Relaxed structures from a DFT study of these cases:
- a 2-atom Mo cluster on monolayer 1T-HfS2
- a single Mo adatom on monolayer 1T-HfS2
- a 3-atom Mo cluster on monolayer 1T-HfS2
- a 4-atom Mo cluster on monolayer 1T-HfS2
- a 5-atom Mo cluster on monolayer 1T-HfS2
- a 6-atom Mo cluster on monolayer 1T-HfS2

They can include metastable forms and reference structures, such as a clean host or a free molecule. Learned potentials proposed many of the starting structures, and made any amorphous part.

A slab (Hf16MoS32), relaxed in r2SCAN+rVV10:
49
Lattice="14.534 0 0 7.267 12.5868 0 0 0 21.4" pbc="T T F"
S 16.351 11.538 1.933
S 3.628 2.101 2.024
S 7.26 2.064 2.006
S 10.908 2.063 2.007
S 14.54 2.101 2.025
S 5.437 5.237 1.998
S 9.084 5.246 1.952
S 12.73 5.236 1.999
S 16.35 5.238 2.024
S 7.268 8.391 1.952
S 10.899 8.39 1.952
S 14.567 8.401 2.006
S 18.135 8.403 2.006
S 9.083 11.553 1.999
S 12.742 11.561 2.006
S 19.958 11.562 2.007
Hf 9.084 3.164 3.336
Hf 5.465 9.432 3.336
Hf 12.702 9.431 3.334
Hf 5.463 3.132 3.439
Hf 12.705 3.132 3.44
Hf 7.254 6.286 3.417
Hf 10.914 6.286 3.419
Hf 14.541 6.311 3.44
Hf 18.161 6.312 3.439
Hf 9.084 9.456 3.419
Hf 10.92 12.584 3.44
Hf 21.782 12.584 3.44
Hf 1.817 3.147 3.488
Hf 16.351 9.529 3.501
Hf 14.611 12.543 3.501
Hf 18.091 12.543 3.503
S 7.288 4.205 4.847
S 10.88 4.205 4.848
S 9.083 7.342 4.835
S 5.469 7.356 4.847
S 12.699 7.356 4.848
S 7.264 10.467 4.848
S 10.903 10.467 4.848
S 1.817 1.03 4.886
S 5.473 1.036 4.896
S 12.695 1.036 4.897
S 3.651 4.206 4.886
S 14.518 4.205 4.886
S 16.351 7.368 4.896
S 9.083 1.184 4.975
S 14.417 10.421 4.973
S 18.283 10.421 4.975
Mo 16.348 11.536 5.621

A slab (Hf16MoS32), relaxed in PBEsol:
49
Lattice="14.3895 0 0 7.1948 12.4617 0 0 0 21.1873" pbc="T T F"
S 8.993 5.2 1.917
S 7.201 8.304 1.917
S 10.785 8.304 1.917
S 16.188 11.423 1.866
S 7.181 2.05 1.954
S 3.586 2.083 1.992
S 10.806 2.05 1.953
S 14.401 2.083 1.991
S 5.385 5.186 1.966
S 12.602 5.186 1.965
S 16.188 5.18 1.992
S 14.42 8.31 1.954
S 17.957 8.31 1.953
S 8.994 11.436 1.965
S 12.608 11.448 1.954
S 19.769 11.448 1.953
Hf 8.993 3.131 3.301
Hf 5.41 9.338 3.301
Hf 12.577 9.338 3.301
Hf 5.408 3.1 3.411
Hf 12.579 3.1 3.41
Hf 7.181 6.223 3.398
Hf 10.805 6.223 3.398
Hf 14.397 6.249 3.411
Hf 17.979 6.249 3.411
Hf 8.993 9.362 3.398
Hf 16.188 9.43 3.436
Hf 14.462 12.42 3.436
Hf 17.915 12.42 3.434
Hf 10.811 12.459 3.411
Hf 21.565 12.459 3.41
Hf 1.799 3.115 3.473
S 7.22 4.156 4.829
S 10.767 4.156 4.828
S 5.41 7.291 4.829
S 8.993 7.269 4.823
S 12.576 7.29 4.829
S 7.184 10.362 4.828
S 10.803 10.362 4.829
S 1.798 1.013 4.871
S 5.429 1.019 4.867
S 12.557 1.019 4.866
S 8.994 1.161 4.929
S 3.619 4.167 4.871
S 14.367 4.167 4.871
S 16.188 7.308 4.867
S 14.283 10.323 4.93
S 18.094 10.324 4.929
Mo 16.189 11.424 5.577

A slab (Hf16MoS32), relaxed in rev-vdW-DF2:
49
Lattice="14.5171 0 0 7.2586 12.5722 0 0 0 21.3752" pbc="T T F"
S 9.073 5.246 1.938
S 7.265 8.378 1.938
S 10.881 8.378 1.938
S 16.332 11.524 1.904
S 3.621 2.1 2.014
S 7.248 2.064 1.984
S 10.898 2.064 1.983
S 14.526 2.1 2.013
S 5.432 5.231 1.988
S 12.714 5.232 1.987
S 16.332 5.229 2.014
S 14.549 8.389 1.984
S 18.114 8.389 1.984
S 9.073 11.538 1.987
S 12.725 11.549 1.984
S 19.939 11.549 1.983
Hf 9.073 3.164 3.323
Hf 5.462 9.419 3.323
Hf 12.684 9.419 3.323
Hf 5.456 3.127 3.439
Hf 12.69 3.127 3.438
Hf 7.244 6.277 3.424
Hf 10.903 6.277 3.425
Hf 14.525 6.304 3.439
Hf 18.139 6.304 3.439
Hf 9.073 9.446 3.425
Hf 10.907 12.57 3.439
Hf 21.756 12.57 3.438
Hf 1.815 3.143 3.496
Hf 16.332 9.517 3.482
Hf 14.593 12.528 3.482
Hf 18.071 12.529 3.481
S 1.815 1.025 4.901
S 5.473 1.031 4.903
S 12.673 1.031 4.902
S 3.649 4.202 4.901
S 7.283 4.195 4.86
S 10.863 4.195 4.859
S 14.497 4.202 4.901
S 9.073 7.334 4.851
S 5.46 7.353 4.86
S 12.686 7.353 4.859
S 16.332 7.367 4.903
S 7.25 10.454 4.859
S 10.896 10.453 4.859
S 9.074 1.181 4.979
S 14.401 10.41 4.979
S 18.262 10.411 4.978
Mo 16.332 11.524 5.622

A slab (Hf16Mo2S32, net moment 2 μB), relaxed in r2SCAN+rVV10:
50
Lattice="14.534 0 0 7.267 12.5868 0 0 0 21.4" pbc="T T F"
S 9.086 5.255 1.917
S 3.629 2.092 2.016
S 7.229 2.062 1.994
S 10.936 2.063 1.987
S 14.541 2.092 2.011
S 5.438 5.238 1.974
S 12.731 5.241 1.971
S 16.352 5.236 2.005
S 7.267 8.408 1.965
S 10.901 8.41 1.965
S 14.541 8.391 1.988
S 18.164 8.389 1.987
S 9.087 11.558 2.006
S 12.732 11.571 2.023
S 19.979 11.567 2.018
S 16.35 11.562 2.132
Hf 9.078 3.173 3.304
Hf 5.467 3.145 3.425
Hf 12.697 3.144 3.416
Hf 16.348 3.145 3.449
Hf 3.65 6.272 3.437
Hf 7.261 6.297 3.394
Hf 10.907 6.299 3.394
Hf 14.517 6.274 3.435
Hf 9.084 9.442 3.413
Hf 16.355 9.361 3.409
Hf 5.47 9.453 3.405
Hf 12.7 9.463 3.4
Hf 21.799 12.585 3.448
Hf 3.629 0.001 3.453
Hf 10.926 0.005 3.539
Hf 7.244 0.007 3.555
S 7.288 4.211 4.831
S 10.875 4.211 4.825
S 9.082 7.335 4.831
S 12.694 7.323 4.845
S 1.815 1.048 4.894
S 5.425 1.077 4.936
S 12.74 1.078 4.928
S 9.099 1.24 4.928
S 3.638 4.199 4.878
S 14.523 4.199 4.875
S 5.471 7.324 4.851
S 16.349 7.329 4.884
S 18.256 10.389 4.946
S 7.277 10.475 4.873
S 10.888 10.474 4.873
S 14.439 10.382 4.95
Mo 16.343 11.598 5.726
Mo 9.063 0.505 7.334

A slab (Hf16Mo2S32), relaxed in r2SCAN+rVV10:
50
Lattice="14.534 0 0 7.267 12.5868 0 0 0 21.4" pbc="T T F"
S 20.056 11.497 1.898
S 3.6 2.092 1.973
S 7.256 2.123 2.02
S 10.911 2.126 1.961
S 14.529 2.115 1.975
S 9.106 5.245 2.031
S 5.445 5.279 1.986
S 12.705 5.259 2.049
S 16.321 5.264 2.015
S 7.31 8.374 1.983
S 18.145 8.391 1.98
S 9.11 11.502 1.974
S 12.74 11.518 2.036
S 16.332 11.512 1.967
S 10.927 8.381 2.062
S 14.521 8.404 2.056
Hf 5.369 3.185 3.344
Hf 18.228 12.55 3.253
Hf 7.279 0.053 3.428
Hf 9.062 3.127 3.434
Hf 12.709 3.12 3.438
Hf 16.315 3.156 3.44
Hf 7.281 6.31 3.428
Hf 18.143 6.318 3.441
Hf 5.457 9.427 3.392
Hf 7.276 12.582 3.395
Hf 10.885 12.561 3.401
Hf 10.892 6.282 3.492
Hf 14.519 6.305 3.481
Hf 9.09 9.434 3.454
Hf 12.725 9.455 3.503
Hf 16.367 9.464 3.456
S 1.794 1.041 4.843
S 12.745 1.014 4.814
S 7.259 10.49 4.848
S 18.217 10.485 4.824
S 5.304 1.127 4.898
S 3.607 4.206 4.857
S 10.876 4.159 4.932
S 14.52 4.18 4.894
S 7.138 4.258 4.909
S 9.062 7.338 4.915
S 12.711 7.342 4.935
S 5.439 7.365 4.854
S 16.356 7.358 4.901
S 10.886 10.514 4.91
S 14.547 10.534 4.947
S 9.419 0.849 4.953
Mo 7.305 0.722 6.14
Mo 8.369 2.613 6.144

A slab (Hf16Mo2S32), relaxed in r2SCAN+rVV10:
50
Lattice="14.534 0 0 7.267 12.5868 0 0 0 21.4" pbc="T T F"
S 20.054 11.497 1.895
S 3.601 2.094 1.977
S 7.244 2.115 2.017
S 10.91 2.124 1.971
S 14.523 2.118 1.977
S 9.108 5.24 2.035
S 5.44 5.276 1.981
S 16.317 5.265 2.015
S 7.309 8.38 1.977
S 18.145 8.39 1.978
S 9.112 11.505 1.973
S 12.733 11.517 2.031
S 16.334 11.516 1.97
S 12.7 5.254 2.053
S 10.926 8.376 2.061
S 14.518 8.403 2.055
Hf 5.374 3.19 3.348
Hf 18.234 12.549 3.26
Hf 7.281 0.048 3.426
Hf 9.052 3.111 3.436
Hf 12.704 3.123 3.448
Hf 16.314 3.155 3.439
Hf 7.285 6.31 3.409
Hf 18.142 6.319 3.441
Hf 5.461 9.429 3.392
Hf 9.092 9.434 3.45
Hf 7.279 12.582 3.389
Hf 10.891 12.563 3.401
Hf 10.892 6.281 3.501
Hf 14.518 6.304 3.482
Hf 12.724 9.457 3.5
Hf 16.367 9.464 3.45
S 1.795 1.043 4.842
S 12.75 1.01 4.818
S 5.442 7.364 4.846
S 7.262 10.492 4.844
S 18.217 10.48 4.82
S 5.311 1.127 4.904
S 3.607 4.21 4.857
S 10.872 4.16 4.941
S 14.522 4.182 4.897
S 7.13 4.272 4.909
S 9.057 7.342 4.911
S 12.713 7.345 4.937
S 16.355 7.36 4.899
S 10.886 10.514 4.908
S 14.55 10.535 4.94
S 9.434 0.847 4.97
Mo 7.341 0.787 6.121
Mo 8.423 2.671 6.129

A slab (Hf16Mo2S32, net moment 2 μB), relaxed in r2SCAN+rVV10:
50
Lattice="14.534 0 0 7.267 12.5868 0 0 0 21.4" pbc="T T F"
S 3.626 2.134 2.002
S 7.266 2.109 1.992
S 10.902 2.109 2.002
S 5.454 5.247 2.007
S 9.084 5.246 2.006
S 12.706 5.229 1.981
S 16.379 5.22 2.003
S 7.268 8.391 2.006
S 10.891 8.386 1.98
S 14.542 8.387 1.967
S 18.176 8.385 1.993
S 9.065 11.536 1.982
S 12.717 11.547 1.967
S 16.356 11.541 1.976
S 19.995 11.534 2.002
S 14.548 2.106 2.1
Hf 3.633 0.015 3.38
Hf 7.254 0.003 3.418
Hf 5.448 3.139 3.433
Hf 9.074 3.148 3.439
Hf 12.681 3.167 3.447
Hf 7.267 6.293 3.441
Hf 10.909 6.304 3.436
Hf 14.547 6.285 3.38
Hf 18.16 6.295 3.433
Hf 5.447 9.431 3.439
Hf 9.097 9.442 3.436
Hf 12.712 9.437 3.408
Hf 16.346 9.427 3.418
Hf 7.267 12.546 3.449
Hf 18.14 12.571 3.403
Hf 1.845 3.163 3.545
S 12.725 7.359 4.848
S 10.918 10.487 4.849
S 14.531 10.487 4.845
S 1.899 0.971 4.917
S 5.457 1.037 4.865
S 9.074 1.04 4.862
S 12.64 1.005 4.934
S 3.663 4.213 4.924
S 7.269 4.194 4.88
S 10.89 4.205 4.894
S 14.507 4.305 4.917
S 5.45 7.344 4.88
S 9.091 7.347 4.875
S 16.344 7.354 4.866
S 7.27 10.475 4.894
S 18.155 10.486 4.862
Mo 14.564 2.115 5.856
Mo 14.761 2.226 7.962

A slab (Hf16Mo2S32), relaxed in r2SCAN+rVV10:
50
Lattice="14.534 0 0 7.267 12.5868 0 0 0 21.4" pbc="T T F"
S 7.221 2.052 1.916
S 10.869 2.08 1.865
S 14.615 2.118 1.944
S 5.41 5.241 1.941
S 9.099 5.255 1.916
S 12.774 5.304 1.943
S 18.145 8.358 1.94
S 16.288 11.521 1.915
S 20.001 11.546 1.915
S 7.288 8.403 1.952
S 10.908 8.398 2.027
S 9.094 11.541 2.027
S 3.516 2.087 2.118
S 14.466 8.294 2.117
S 12.653 11.501 2.051
S 16.244 5.183 2.155
Hf 12.726 3.151 3.244
Hf 9.043 3.112 3.277
Hf 18.117 12.569 3.277
Hf 14.524 0.029 3.366
Hf 5.42 3.141 3.374
Hf 3.633 6.293 3.432
Hf 7.262 6.281 3.357
Hf 10.922 6.27 3.366
Hf 16.33 9.417 3.373
Hf 19.971 9.442 3.356
Hf 14.506 12.571 3.418
Hf 3.617 0.001 3.505
Hf 9.062 9.428 3.465
Hf 12.709 9.426 3.504
Hf 16.27 3.171 3.669
Hf 14.514 6.211 3.668
S 9.081 1.047 4.776
S 12.615 0.982 4.819
S 10.793 4.141 4.819
S 7.287 4.18 4.77
S 9.066 7.294 4.83
S 5.472 7.355 4.812
S 7.216 10.498 4.83
S 18.163 10.514 4.769
S 5.464 1.059 4.874
S 3.771 4.218 4.895
S 16.439 7.451 4.894
S 10.862 10.466 4.928
S 14.55 10.496 4.873
S 1.742 0.978 5.01
S 12.619 7.314 5.01
Mo 14.123 2.649 5.693
Mo 12.989 4.617 5.697
S 15.398 4.695 5.683

A slab (Hf16Mo2S32), relaxed in PBEsol:
50
Lattice="14.3895 0 0 7.1948 12.4617 0 0 0 21.1873" pbc="T T F"
S 19.88 11.369 1.825
S 3.54 2.058 1.925
S 7.145 2.107 1.919
S 10.819 2.105 1.909
S 14.372 2.097 1.944
S 5.384 5.252 1.926
S 7.25 8.301 1.944
S 17.961 8.312 1.945
S 9.027 11.378 1.943
S 16.177 11.386 1.909
S 9.026 5.201 1.985
S 12.568 5.207 2.036
S 16.139 5.221 1.98
S 14.366 8.32 2.036
S 12.6 11.39 1.984
S 10.821 8.291 2.052
Hf 18.08 12.408 3.183
Hf 7.222 0.054 3.335
Hf 8.961 3.065 3.337
Hf 5.304 3.168 3.251
Hf 12.577 3.09 3.427
Hf 16.144 3.134 3.413
Hf 7.208 6.256 3.373
Hf 17.949 6.259 3.413
Hf 5.412 9.335 3.364
Hf 9.012 9.336 3.445
Hf 16.203 9.371 3.427
Hf 10.777 12.437 3.372
Hf 7.212 12.453 3.363
Hf 10.778 6.208 3.498
Hf 14.365 6.245 3.476
Hf 12.604 9.37 3.498
S 1.784 1.035 4.825
S 12.611 0.986 4.79
S 3.577 4.166 4.815
S 5.392 7.284 4.826
S 7.183 10.392 4.831
S 18.042 10.393 4.79
S 9.375 0.819 4.938
S 5.292 1.145 4.858
S 10.727 4.087 4.919
S 14.37 4.133 4.89
S 7.05 4.19 4.859
S 8.954 7.26 4.906
S 12.585 7.273 4.942
S 16.196 7.297 4.891
S 10.781 10.424 4.905
S 14.415 10.476 4.919
Mo 7.302 0.759 6.023
Mo 8.386 2.639 6.025

A slab (Hf16Mo2S32), relaxed in rev-vdW-DF2:
50
Lattice="14.5171 0 0 7.2586 12.5722 0 0 0 21.3752" pbc="T T F"
S 10.904 2.116 1.949
S 16.323 11.5 1.949
S 20.044 11.476 1.864
S 3.574 2.079 1.951
S 7.215 2.123 1.972
S 14.501 2.114 1.966
S 9.097 5.235 2.016
S 12.685 5.25 2.046
S 5.432 5.295 1.954
S 16.291 5.262 2.004
S 7.311 8.373 1.964
S 14.499 8.392 2.047
S 18.123 8.386 1.968
S 9.105 11.482 1.962
S 12.717 11.504 2.014
S 10.915 8.366 2.058
Hf 18.23 12.524 3.235
Hf 5.351 3.196 3.292
Hf 7.287 0.057 3.401
Hf 9.039 3.09 3.407
Hf 16.288 3.155 3.441
Hf 7.277 6.308 3.401
Hf 18.114 6.317 3.442
Hf 5.46 9.418 3.392
Hf 10.875 12.546 3.396
Hf 7.275 12.564 3.39
Hf 12.687 3.118 3.451
Hf 10.876 6.267 3.507
Hf 14.497 6.298 3.492
Hf 9.087 9.42 3.462
Hf 12.713 9.45 3.508
Hf 16.347 9.455 3.453
S 12.734 1.003 4.828
S 18.201 10.473 4.83
S 1.797 1.043 4.857
S 5.319 1.155 4.901
S 10.842 4.141 4.947
S 3.61 4.201 4.853
S 7.104 4.242 4.904
S 14.5 4.173 4.917
S 9.041 7.326 4.929
S 5.439 7.352 4.859
S 16.338 7.357 4.918
S 7.252 10.481 4.862
S 10.878 10.51 4.927
S 14.537 10.544 4.948
S 9.449 0.832 4.999
S 12.695 7.338 4.957
Mo 7.345 0.788 6.105
Mo 8.425 2.663 6.111

A slab (Hf16Mo2S32, net moment 2 μB), relaxed in PBEsol:
50
Lattice="14.3895 0 0 7.1948 12.4617 0 0 0 21.1873" pbc="T T F"
S 7.194 2.09 1.947
S 10.781 8.301 1.945
S 14.389 8.304 1.919
S 17.998 8.3 1.946
S 12.587 11.424 1.919
S 16.191 11.425 1.917
S 3.59 2.1 1.955
S 10.798 2.101 1.95
S 5.396 5.192 1.967
S 8.992 5.193 1.964
S 12.574 5.176 1.952
S 16.204 5.175 1.955
S 7.194 8.306 1.964
S 8.971 11.417 1.952
S 19.81 11.416 1.95
S 14.389 2.077 2.06
Hf 17.975 12.455 3.35
Hf 7.196 0.004 3.376
Hf 1.835 3.136 3.439
Hf 5.402 3.109 3.409
Hf 8.99 3.107 3.403
Hf 12.557 3.135 3.444
Hf 7.195 6.231 3.409
Hf 10.795 6.237 3.402
Hf 14.388 6.248 3.353
Hf 17.984 6.239 3.408
Hf 9.001 9.346 3.402
Hf 12.588 9.344 3.376
Hf 16.193 9.345 3.376
Hf 19.777 9.348 3.403
Hf 7.195 12.422 3.444
Hf 10.806 12.451 3.353
S 5.406 1.022 4.836
S 8.985 1.022 4.835
S 12.599 7.285 4.835
S 16.178 7.286 4.836
S 10.81 10.384 4.835
S 14.39 10.385 4.814
S 17.968 10.385 4.834
S 1.892 0.984 4.9
S 12.498 0.985 4.895
S 3.613 4.163 4.882
S 7.196 4.15 4.857
S 10.775 4.164 4.879
S 14.389 4.262 4.9
S 5.393 7.272 4.857
S 8.997 7.272 4.855
S 7.195 10.365 4.879
Mo 14.388 2.077 5.824
Mo 14.366 2.065 7.904

A slab (Hf16Mo2S32, net moment 2 μB), relaxed in rev-vdW-DF2:
50
Lattice="14.5171 0 0 7.2586 12.5722 0 0 0 21.3752" pbc="T T F"
S 14.515 8.383 1.947
S 12.703 11.523 1.947
S 16.33 11.524 1.944
S 3.627 2.116 1.972
S 7.259 2.107 1.975
S 10.893 2.121 1.975
S 5.447 5.24 1.993
S 9.073 5.24 1.995
S 12.683 5.223 1.979
S 16.349 5.226 1.972
S 7.26 8.381 1.996
S 10.877 8.375 1.979
S 18.157 8.376 1.975
S 9.05 11.515 1.98
S 19.986 11.516 1.975
S 14.512 2.092 2.079
Hf 7.259 0.005 3.413
Hf 5.448 3.137 3.435
Hf 9.07 3.135 3.436
Hf 7.259 6.286 3.443
Hf 10.893 6.292 3.439
Hf 14.517 6.305 3.374
Hf 18.143 6.293 3.435
Hf 9.081 9.43 3.44
Hf 12.698 9.427 3.416
Hf 16.336 9.428 3.413
Hf 19.952 9.43 3.437
Hf 10.903 12.563 3.374
Hf 18.132 12.564 3.37
Hf 1.848 3.162 3.455
Hf 12.671 3.161 3.475
Hf 7.259 12.536 3.476
S 1.907 1.003 4.925
S 5.449 1.033 4.87
S 9.068 1.032 4.87
S 12.607 0.992 4.927
S 3.638 4.196 4.909
S 7.258 4.185 4.892
S 10.875 4.197 4.917
S 14.524 4.293 4.925
S 5.438 7.336 4.893
S 9.077 7.335 4.895
S 12.715 7.346 4.872
S 16.322 7.345 4.87
S 7.257 10.462 4.918
S 10.905 10.482 4.872
S 14.518 10.477 4.856
S 18.13 10.481 4.87
Mo 14.512 2.092 5.89
Mo 14.476 2.068 7.979

A slab (Hf16Mo3S32), relaxed in r2SCAN+rVV10:
51
Lattice="14.534 0 0 7.267 12.5868 0 0 0 21.4" pbc="T T F"
S 14.586 2.071 1.927
S 3.63 2.088 2.006
S 7.239 2.118 2.008
S 10.852 2.139 2.006
S 5.468 5.246 2.013
S 16.367 5.226 1.983
S 9.131 5.271 1.987
S 7.255 8.373 1.987
S 14.538 8.39 1.967
S 18.163 8.396 1.98
S 9.099 11.511 1.989
S 19.976 11.535 1.974
S 12.712 11.588 1.975
S 16.344 11.554 1.99
S 12.659 5.273 2.05
S 10.89 8.312 2.083
Hf 12.813 3.093 3.249
Hf 12.716 9.49 3.326
Hf 7.276 0.02 3.442
Hf 10.888 0.024 3.412
Hf 5.454 3.155 3.448
Hf 8.991 3.222 3.442
Hf 3.665 6.304 3.418
Hf 14.557 6.274 3.377
Hf 5.447 9.421 3.412
Hf 9.062 9.418 3.39
Hf 16.354 9.448 3.436
Hf 7.263 12.543 3.405
Hf 3.629 0.005 3.471
Hf 1.868 3.152 3.456
Hf 7.338 6.26 3.454
Hf 10.871 6.255 3.664
S 12.739 1.061 4.82
S 14.489 4.182 4.843
S 16.361 7.342 4.843
S 14.526 10.503 4.846
S 1.794 1.038 4.869
S 5.443 1.036 4.888
S 9.084 1.069 4.875
S 3.593 4.215 4.888
S 5.447 7.345 4.875
S 12.906 7.463 4.904
S 7.252 10.492 4.864
S 10.913 10.467 4.873
S 18.165 10.503 4.852
S 11.025 3.985 5.008
S 7.121 4.155 4.988
S 8.927 7.465 5.017
Mo 9.154 5.18 5.699
Mo 11.039 7.119 6.394
Mo 11.444 5.189 7.073

A slab (Hf16Mo3S32), relaxed in r2SCAN+rVV10:
51
Lattice="14.534 0 0 7.267 12.5868 0 0 0 21.4" pbc="T T F"
S 20.015 11.555 1.884
S 3.654 2.11 2.027
S 10.858 2.144 1.981
S 14.542 2.124 1.958
S 12.688 5.261 1.986
S 16.358 5.251 1.994
S 7.284 8.33 1.984
S 10.899 8.36 1.985
S 14.565 8.408 2.01
S 18.158 8.365 1.988
S 9.108 11.531 1.957
S 12.727 11.544 1.991
S 16.323 11.542 1.986
S 7.263 2.106 2.058
S 5.459 5.237 2.057
S 9.05 5.224 2.065
Hf 10.91 0.021 3.312
Hf 5.47 9.434 3.32
Hf 7.246 0.003 3.429
Hf 12.719 3.146 3.412
Hf 16.332 3.14 3.436
Hf 3.625 6.266 3.423
Hf 14.508 6.312 3.386
Hf 9.081 9.442 3.412
Hf 12.716 9.413 3.379
Hf 10.886 12.575 3.431
Hf 21.793 12.582 3.362
Hf 5.441 3.14 3.509
Hf 9.08 3.154 3.507
Hf 7.273 6.288 3.51
Hf 10.897 6.291 3.465
Hf 16.415 9.475 3.501
S 1.795 1.035 4.847
S 12.729 1.058 4.814
S 14.514 4.188 4.85
S 7.282 10.497 4.817
S 10.885 10.475 4.847
S 5.437 1.017 4.906
S 3.6 4.202 4.906
S 10.915 4.184 4.902
S 16.263 7.246 4.929
S 12.709 7.34 4.873
S 9.081 7.361 4.905
S 14.405 10.46 4.929
S 18.517 10.692 4.873
S 9.086 1.006 4.961
S 7.252 4.186 4.956
S 5.41 7.363 4.961
Mo 17.919 8.688 5.834
Mo 16.479 11.181 5.832
Mo 17.098 9.881 7.624

A slab (Hf16Mo3S32), relaxed in r2SCAN+rVV10:
51
Lattice="14.534 0 0 7.267 12.5868 0 0 0 21.4" pbc="T T F"
S 10.9 2.139 1.899
S 9.119 5.224 1.899
S 12.678 5.222 1.897
S 7.217 2.069 2.041
S 14.584 2.068 2.04
S 5.436 5.161 1.956
S 16.365 5.16 1.952
S 7.331 8.445 1.957
S 10.899 8.449 2.04
S 14.468 8.446 1.952
S 18.169 8.392 1.95
S 16.271 11.568 1.956
S 20.063 11.566 1.957
S 3.634 2.082 2.156
S 9.099 11.547 2.156
S 12.704 11.547 2.156
Hf 10.901 0.024 3.263
Hf 7.288 6.282 3.263
Hf 14.511 6.28 3.255
Hf 18.167 6.303 3.325
Hf 16.359 9.435 3.325
Hf 19.977 9.435 3.332
Hf 9.093 3.152 3.383
Hf 12.707 3.152 3.382
Hf 10.9 6.282 3.382
Hf 7.295 0.022 3.526
Hf 14.507 0.02 3.525
Hf 5.483 3.16 3.526
Hf 16.318 3.159 3.524
Hf 9.087 9.407 3.526
Hf 12.711 9.406 3.523
Hf 3.634 0.001 3.604
S 9.133 1.091 4.844
S 12.668 1.09 4.843
S 7.328 4.218 4.844
S 10.901 4.196 4.826
S 14.474 4.219 4.84
S 9.095 7.279 4.843
S 12.707 7.279 4.84
S 5.7 7.198 4.856
S 16.098 7.196 4.85
S 18.167 10.777 4.856
S 1.778 1.072 4.994
S 5.49 1.072 4.996
S 3.633 4.336 4.975
S 7.148 10.42 4.977
S 10.901 10.444 4.995
S 14.656 10.418 4.975
Mo 18.164 7.005 6.077
Mo 16.966 9.082 6.077
Mo 19.361 9.08 6.085

A slab (Hf16Mo3S32), relaxed in r2SCAN+rVV10:
51
Lattice="14.534 0 0 7.267 12.5868 0 0 0 21.4" pbc="T T F"
S 3.628 2.078 1.917
S 7.326 2.091 1.879
S 5.495 5.247 1.909
S 18.138 8.454 1.903
S 10.923 2.106 1.952
S 14.527 2.1 2.001
S 9.105 5.272 1.982
S 7.261 8.413 1.989
S 10.93 8.384 2.015
S 9.073 11.516 1.981
S 12.723 11.479 1.955
S 16.389 11.473 1.994
S 20.009 11.506 1.979
S 12.817 5.286 2.122
S 16.297 5.272 2.05
S 14.591 8.324 2.139
Hf 3.683 6.357 3.236
Hf 1.856 3.089 3.336
Hf 5.534 3.11 3.269
Hf 14.565 12.565 3.337
Hf 12.671 3.133 3.406
Hf 9.09 3.158 3.398
Hf 7.256 6.326 3.391
Hf 10.914 6.294 3.441
Hf 9.068 9.417 3.419
Hf 7.251 12.546 3.431
Hf 10.918 12.541 3.393
Hf 18.185 12.566 3.367
Hf 12.746 9.423 3.466
Hf 16.385 9.415 3.546
Hf 19.924 9.402 3.492
Hf 14.618 6.302 3.679
S 1.845 1.034 4.826
S 5.479 1.059 4.759
S 9.084 1.056 4.798
S 3.733 4.045 4.83
S 7.252 4.162 4.793
S 12.717 1.04 4.852
S 10.884 4.173 4.875
S 5.468 7.24 4.908
S 9.063 7.334 4.871
S 7.259 10.468 4.891
S 10.893 10.501 4.864
S 14.499 10.611 4.886
S 18.221 10.614 4.949
S 14.531 4.025 4.971
S 12.625 7.362 4.977
S 15.772 7.887 5.554
Mo 18.042 8.336 5.681
Mo 17.266 5.918 5.863
Mo 15.123 5.863 6.396

A slab (Hf16Mo3S32, net moment 0.8 μB), relaxed in r2SCAN+rVV10:
51
Lattice="14.534 0 0 7.267 12.5868 0 0 0 21.4" pbc="T T F"
S 20.009 11.552 1.891
S 3.654 2.109 2.017
S 10.851 2.138 1.981
S 14.54 2.122 1.952
S 16.358 5.25 1.985
S 12.688 5.258 1.98
S 7.277 8.328 1.981
S 10.897 8.359 1.98
S 14.572 8.413 2.019
S 18.153 8.37 2.002
S 9.107 11.531 1.952
S 12.725 11.542 1.985
S 16.325 11.536 2.003
S 7.266 2.108 2.06
S 5.459 5.239 2.06
S 9.046 5.223 2.065
Hf 10.915 0.023 3.311
Hf 5.476 9.441 3.312
Hf 0.006 0.003 3.364
Hf 7.242 -0.001 3.427
Hf 12.722 3.146 3.409
Hf 16.336 3.145 3.426
Hf 3.62 6.271 3.426
Hf 14.506 6.306 3.378
Hf 9.085 9.444 3.409
Hf 12.713 9.411 3.378
Hf 10.892 12.575 3.427
Hf 5.434 3.137 3.5
Hf 9.074 3.157 3.513
Hf 7.271 6.28 3.513
Hf 10.895 6.29 3.466
Hf 16.416 9.477 3.535
S 1.8 1.039 4.843
S 12.734 1.058 4.81
S 14.516 4.188 4.845
S 7.284 10.499 4.81
S 10.885 10.476 4.845
S 5.438 1.019 4.905
S 3.602 4.2 4.904
S 10.918 4.184 4.901
S 16.26 7.23 4.936
S 12.709 7.338 4.869
S 9.083 7.364 4.901
S 14.391 10.466 4.936
S 18.513 10.689 4.887
S 9.096 0.998 4.964
S 7.253 4.187 4.958
S 5.412 7.378 4.964
Mo 17.91 8.673 5.86
Mo 16.466 11.173 5.861
Mo 17.141 9.897 7.635
